Relaxed structures from a DFT study of one Ca atom on free-standing monolayer 1H-NbS2 with two S vacancies, one in each face and as close as they can be

They can include metastable forms and reference structures, such as a clean host or a free molecule. Learned potentials proposed many of the starting structures, and made any amorphous part.

A slab (CaNb16S30), relaxed in rev-vdW-DF2:
47
Lattice="13.3287 0 0 -6.6643 11.543 0 0 0 17" pbc="T T F"
S 3.302 0.005 6.385
S 6.66 0.013 6.434
S 10.007 0.003 6.372
S 1.669 2.847 6.392
S 11.643 2.86 6.379
S -0.007 5.763 6.419
S 3.342 5.762 6.422
S 9.972 5.768 6.411
S -1.67 8.653 6.423
S 1.661 8.65 6.431
S 5.042 8.686 6.418
S 8.271 8.691 6.418
S 4.991 2.874 6.465
S 8.31 2.874 6.455
S 6.653 5.778 6.452
Nb 1.616 0.913 7.842
Nb 11.688 0.925 7.82
Nb -0.002 3.822 7.949
Nb 6.659 9.694 7.928
Nb 5.001 0.939 8.002
Nb 8.334 0.945 7.998
Nb 3.324 3.865 7.992
Nb 6.66 3.858 8.027
Nb 9.98 3.864 7.977
Nb -1.687 6.716 7.979
Nb 1.67 6.71 7.986
Nb 4.969 6.714 8.001
Nb 8.346 6.708 7.994
Nb -3.352 9.618 7.963
Nb -0.004 9.634 7.992
Nb 3.354 9.623 7.965
S 3.161 0.003 9.516
S 10.166 0.004 9.519
S 1.618 2.779 9.533
S 11.68 2.796 9.514
S -0.011 5.738 9.536
S -1.693 8.656 9.542
S 1.683 8.658 9.541
S 5.062 8.748 9.527
S 8.253 8.744 9.52
S 4.968 2.863 9.559
S 8.343 2.865 9.556
S 3.327 5.765 9.575
S 6.657 5.806 9.567
S 9.988 5.761 9.567
S 0.001 11.541 9.575
Ca -0.058 0.94 10.628

A slab (CaNb16S30), relaxed in rev-vdW-DF2:
47
Lattice="13.3287 0 0 -6.6643 11.543 0 0 0 17" pbc="T T F"
S 3.288 0.037 6.427
S 6.669 0.024 6.419
S 10.021 0.029 6.38
S 1.679 2.833 6.425
S -1.648 2.88 6.375
S -3.329 5.77 6.444
S 0.019 5.78 6.438
S 3.362 5.769 6.433
S -5.001 8.682 6.39
S -1.651 8.665 6.428
S 1.684 8.669 6.424
S 5.049 8.675 6.395
S 5.002 2.895 6.461
S 8.344 2.912 6.46
S 6.685 5.785 6.474
Nb 11.718 0.961 7.818
Nb 6.697 9.685 7.848
Nb 1.615 0.93 7.938
Nb 5.042 0.964 8.002
Nb 8.325 0.971 7.982
Nb 0.024 3.827 7.972
Nb 6.671 3.846 8.035
Nb 10.028 3.85 8.004
Nb 3.347 3.882 8.01
Nb -1.664 6.735 8
Nb 1.702 6.746 7.993
Nb 4.996 6.74 8.001
Nb 8.367 6.746 8.01
Nb -3.326 9.638 7.972
Nb 0.018 9.644 7.986
Nb 3.369 9.633 7.953
S 3.234 0.025 9.528
S 10.097 0.031 9.516
S -1.568 2.735 9.524
S 1.634 2.786 9.537
S 0.023 5.757 9.548
S 1.706 8.687 9.542
S -5.071 8.807 9.524
S 5.082 8.759 9.541
S 6.685 0.014 9.572
S 4.981 2.877 9.575
S 8.37 2.886 9.565
S -3.313 5.771 9.58
S 3.351 5.782 9.581
S 6.685 5.811 9.567
S -1.664 8.684 9.552
Ca 5.842 11.142 10.625

A slab (CaNb16S30), relaxed in rev-vdW-DF2:
47
Lattice="13.3287 0 0 -6.6643 11.543 0 0 0 17" pbc="T T F"
S 6.576 11.528 6.315
S 1.616 2.944 6.447
S 4.901 8.638 6.436
S 3.315 0.003 6.481
S 4.923 2.911 6.549
S 11.546 2.907 6.473
S -0.084 5.794 6.546
S 3.264 5.755 6.545
S 8.271 8.612 6.474
S -1.716 8.658 6.531
S 1.546 8.659 6.491
S 6.629 0.011 6.561
S 8.271 2.886 6.611
S 9.903 5.741 6.586
S 6.586 5.765 6.618
Nb 1.554 0.987 7.87
Nb 11.847 1.083 7.948
Nb 6.602 9.636 7.886
Nb -0.055 3.826 8.041
Nb -3.413 9.619 8.039
Nb 4.94 1.021 8.098
Nb 3.247 3.847 8.114
Nb -1.757 6.749 8.113
Nb 1.62 6.742 8.09
Nb 4.874 6.758 8.117
Nb 8.268 6.754 8.138
Nb 3.221 9.39 8.051
Nb -0.077 9.632 8.122
Nb 8.038 1.073 8.231
Nb 6.554 3.811 8.172
Nb 9.936 3.827 8.165
S 10.022 0.015 9.053
S 3.177 0.034 9.59
S 1.53 2.76 9.613
S -0.072 5.742 9.632
S 5.01 8.776 9.615
S 8.191 8.777 9.644
S 11.693 2.786 9.669
S 4.873 2.888 9.712
S 3.242 5.759 9.683
S 6.566 5.801 9.679
S 9.923 5.764 9.701
S -1.772 8.689 9.663
S 1.596 8.653 9.698
S 6.515 -0.001 9.753
S 8.252 2.935 9.777
Ca -5.884 11.215 10.685

A slab (CaNb16S30), relaxed in rev-vdW-DF2:
47
Lattice="13.3287 0 0 -6.6643 11.543 0 0 0 17" pbc="T T F"
S -1.724 3.134 6.534
S 1.643 2.949 6.571
S 8.323 8.581 6.608
S -3.212 11.508 6.591
S -0.041 5.841 6.708
S -1.673 8.66 6.74
S 4.823 8.674 6.669
S 8.482 2.583 6.821
S 5.03 2.861 6.792
S 6.624 5.707 6.761
S 3.305 5.76 6.769
S 9.908 5.777 6.773
S 1.606 8.726 6.785
S 6.713 0.002 6.935
S 12.963 0.169 7.73
Nb 10.777 1.266 7.758
Nb 1.873 1.016 7.992
Nb 6.663 9.373 8.102
Nb -0.046 3.886 8.166
Nb -3.384 9.605 8.235
Nb 3.292 3.796 8.285
Nb 1.613 6.734 8.3
Nb 4.986 6.733 8.296
Nb 8.245 6.723 8.322
Nb -1.721 6.757 8.315
Nb 3.239 9.599 8.32
Nb 4.93 0.965 8.376
Nb 6.663 3.821 8.364
Nb 9.865 3.931 8.355
Nb -0.104 9.592 8.411
Nb 8.163 0.997 8.669
S 11.591 2.776 9.65
S 1.502 2.733 9.768
S -0.056 5.702 9.831
S 3.299 5.748 9.839
S 8.234 8.736 9.823
S -3.541 11.522 9.808
S 10.085 0.015 9.864
S 4.931 2.896 9.899
S 6.593 5.77 9.886
S 9.937 5.82 9.911
S -1.808 8.647 9.9
S 1.655 8.649 9.915
S 5.009 8.769 9.851
S 8.265 2.98 10.06
S -0.177 11.47 10.062
Ca 12.735 0.515 10.466

A slab (CaNb16S30), relaxed in rev-vdW-DF2:
47
Lattice="13.3287 0 0 -6.6643 11.543 0 0 0 17" pbc="T T F"
Ca -0.002 1.401 6.043
S 4.969 8.269 6.865
S 8.354 8.269 6.864
S -1.702 3.162 7.041
S 1.7 3.163 7.04
S -3.313 5.77 7.15
S -0.002 5.903 7.128
S -4.938 11.101 7.062
S 4.929 11.102 7.06
S 6.662 5.494 7.156
S 3.308 5.772 7.151
S -1.615 8.815 7.209
S 1.61 8.816 7.21
S 4.727 2.466 7.598
S 8.597 2.465 7.6
S 6.662 0.14 7.882
Nb 6.661 9.489 8.125
Nb 2.664 1.276 8.411
Nb 10.66 1.276 8.412
Nb -3.483 9.593 8.516
Nb 3.478 9.594 8.517
Nb -0.002 3.977 8.672
Nb 5.048 6.645 8.656
Nb 8.278 6.645 8.655
Nb -1.644 6.803 8.722
Nb 1.641 6.804 8.723
Nb 6.664 3.826 8.938
Nb 3.312 4.089 8.853
Nb 10.014 4.09 8.854
Nb -0.003 9.58 9.045
Nb 5.142 1.102 9.659
Nb 8.182 1.101 9.659
S 5.175 8.743 9.989
S 8.149 8.742 9.987
S 1.62 2.741 10.107
S 11.706 2.74 10.108
S -0.002 5.812 10.29
S 6.664 5.857 10.322
S -1.884 8.69 10.294
S 1.879 8.691 10.294
S -3.483 11.416 10.306
S 3.479 11.416 10.309
S -3.33 5.945 10.359
S 3.325 5.944 10.36
S 5.024 3.199 10.694
S 8.304 3.198 10.694
S -0.003 11.184 10.957

A slab (CaNb16S30), relaxed in rev-vdW-DF2:
47
Lattice="13.3287 0 0 -6.6643 11.543 0 0 0 17" pbc="T T F"
Ca -0.01 1.377 6.203
S 8.349 8.251 7.023
S 4.944 8.357 7.045
S -4.899 11.081 7.13
S 1.636 3.164 7.205
S 6.604 5.588 7.317
S -0.053 5.832 7.289
S 3.308 5.768 7.296
S -1.637 8.73 7.263
S 1.662 8.747 7.271
S 11.547 2.92 7.406
S 9.983 5.663 7.356
S 5.007 11.181 7.447
S 8.254 2.831 7.546
S 4.689 2.509 7.6
S 6.669 0.124 7.655
Nb 6.685 9.491 8.304
Nb 2.664 1.259 8.499
Nb -3.445 9.601 8.607
Nb 3.431 9.634 8.701
Nb 4.998 6.683 8.821
Nb 8.275 6.664 8.83
Nb 1.642 6.796 8.834
Nb -0.033 3.975 8.896
Nb -1.707 6.761 8.858
Nb 6.54 3.838 9.022
Nb 3.298 4.048 8.979
Nb 0.05 9.64 8.953
Nb 9.933 3.875 9.063
Nb 8.353 1.068 9.216
Nb 11.197 1.196 9.225
Nb 5.229 1.102 9.585
S 8.202 8.779 10.145
S 5.155 8.776 10.162
S 1.622 2.711 10.261
S -1.781 8.735 10.338
S -0.006 5.861 10.434
S 1.809 8.689 10.377
S -3.381 11.455 10.383
S 6.629 5.847 10.465
S -3.374 5.888 10.484
S 3.293 5.932 10.479
S -1.585 3.023 10.631
S 8.253 3.014 10.661
S 3.375 11.369 10.681
S 4.942 3.107 10.785
S 0.162 11.334 10.797

A slab (CaNb16S30), relaxed in rev-vdW-DF2:
47
Lattice="13.3287 0 0 -6.6643 11.543 0 0 0 17" pbc="T T F"
S 5.014 2.826 6.127
S 8.399 2.788 6.077
S -3.194 5.645 6.085
S -1.546 8.604 6.111
S -3.262 11.541 6.092
S -1.586 2.75 6.223
S 1.696 2.832 6.185
S 6.572 5.649 6.199
S 0.094 5.69 6.232
S 0.073 11.493 6.184
S 3.405 5.747 6.322
S 1.746 8.607 6.31
S 3.423 11.442 6.303
S 5.069 8.619 6.512
S -4.927 8.682 6.512
Nb 8.315 6.537 7.491
Nb 6.74 3.644 7.627
Nb 5.059 0.928 7.719
Nb 1.86 0.991 7.737
Nb 10.003 3.747 7.707
Nb -1.636 6.684 7.703
Nb -3.078 9.686 7.651
Nb 8.34 0.957 7.751
Nb 0.05 3.747 7.796
Nb 3.382 3.743 7.775
Nb 0.018 9.611 7.78
Nb 11.591 0.986 7.858
Nb 1.697 6.663 7.851
Nb 3.309 9.572 7.948
Nb 5.007 6.676 7.974
Nb 6.672 9.053 8.223
S -6.537 11.372 8.986
S 10 5.715 9.189
S 5.104 2.88 9.294
S 8.331 2.913 9.309
S -0.02 5.689 9.339
S -1.696 8.579 9.303
S -3.242 11.483 9.318
S 0.025 11.534 9.319
S 9.889 0.059 9.445
S 1.725 2.788 9.368
S 11.657 2.86 9.387
S 3.35 5.616 9.417
S 1.579 8.597 9.413
S 7.132 6.978 9.519
S 4.703 8.511 9.691
Ca 5.118 10.768 10.923

A slab (CaNb16S30), relaxed in rev-vdW-DF2:
47
Lattice="13.3287 0 0 -6.6643 11.543 0 0 0 17" pbc="T T F"
S 4.92 8.253 6.465
S 8.402 8.254 6.462
S -1.677 3.151 6.739
S 1.665 3.152 6.742
S -5.051 11.104 6.691
S 5.038 11.103 6.685
S 6.66 5.483 6.85
S -0.004 5.889 6.797
S -1.609 8.77 6.82
S 1.599 8.771 6.822
S 3.314 5.708 6.863
S 10.008 5.711 6.856
S 4.755 2.504 7.198
S 8.57 2.5 7.195
S 6.657 0.141 7.452
Nb 6.662 9.471 7.651
Nb 2.643 1.264 7.897
Nb 10.68 1.263 7.9
Nb -3.473 9.613 8.083
Nb 3.467 9.613 8.081
Nb -0.006 3.942 8.305
Nb 5.039 6.676 8.312
Nb 8.283 6.678 8.309
Nb -1.662 6.793 8.381
Nb 1.654 6.791 8.383
Nb 6.66 3.795 8.621
Nb 3.328 4.019 8.576
Nb 9.996 4.023 8.568
Nb -0.005 9.592 8.631
Nb 5.122 1.08 9.205
Nb 8.196 1.077 9.202
S 5.178 8.835 9.597
S 8.142 8.832 9.595
S 1.591 2.678 9.781
S 11.729 2.68 9.782
S -0.003 5.814 9.942
S -1.902 8.736 9.895
S 1.894 8.739 9.894
S -3.605 11.463 9.884
S 3.601 11.463 9.886
S 6.663 5.867 9.973
S -3.348 5.956 10.016
S 3.342 5.959 10.018
Ca -0.011 0.421 10.17
S 5 3.143 10.344
S 8.329 3.142 10.34
S -0.002 11.21 10.538

A slab (CaNb16S30), relaxed in rev-vdW-DF2:
47
Lattice="13.3287 0 0 -6.6643 11.543 0 0 0 17" pbc="T T F"
Ca 5.786 11.434 6.321
S -3.232 5.604 7.195
S 6.66 5.672 7.18
S 1.633 2.69 7.339
S 5.024 2.786 7.302
S 8.387 2.762 7.276
S 0.044 5.656 7.3
S 3.383 5.723 7.257
S -1.613 8.596 7.268
S 1.731 8.623 7.349
S 5.097 8.792 7.306
S -3.394 11.495 7.347
S 0.051 11.476 7.318
S 11.773 2.614 7.401
S 3.383 11.496 7.419
S 8.281 8.679 7.965
Nb 8.41 6.408 8.701
Nb 3.343 3.8 8.819
Nb 6.75 3.78 8.803
Nb -1.625 6.644 8.835
Nb 5.053 6.703 8.795
Nb 5.038 0.845 8.87
Nb 8.324 0.914 8.921
Nb 9.994 3.733 8.867
Nb 0.054 3.773 8.923
Nb 1.717 6.655 8.852
Nb -3.069 9.623 8.907
Nb 0.016 9.575 8.899
Nb 1.683 0.892 9.012
Nb 3.37 9.564 8.963
Nb 6.486 9.729 9.136
Nb 11.645 0.857 9.184
S 6.708 5.743 10.342
S 5.036 2.837 10.356
S 8.345 2.845 10.447
S 0.037 5.728 10.429
S 3.421 5.712 10.38
S 10.011 5.722 10.388
S 1.678 8.56 10.443
S 1.739 2.834 10.477
S -1.646 2.892 10.518
S -1.618 8.539 10.478
S 5.016 8.53 10.53
S -3.298 11.47 10.51
S 0.014 11.479 10.469
S 3.26 11.457 10.574
S -6.601 11.528 10.679
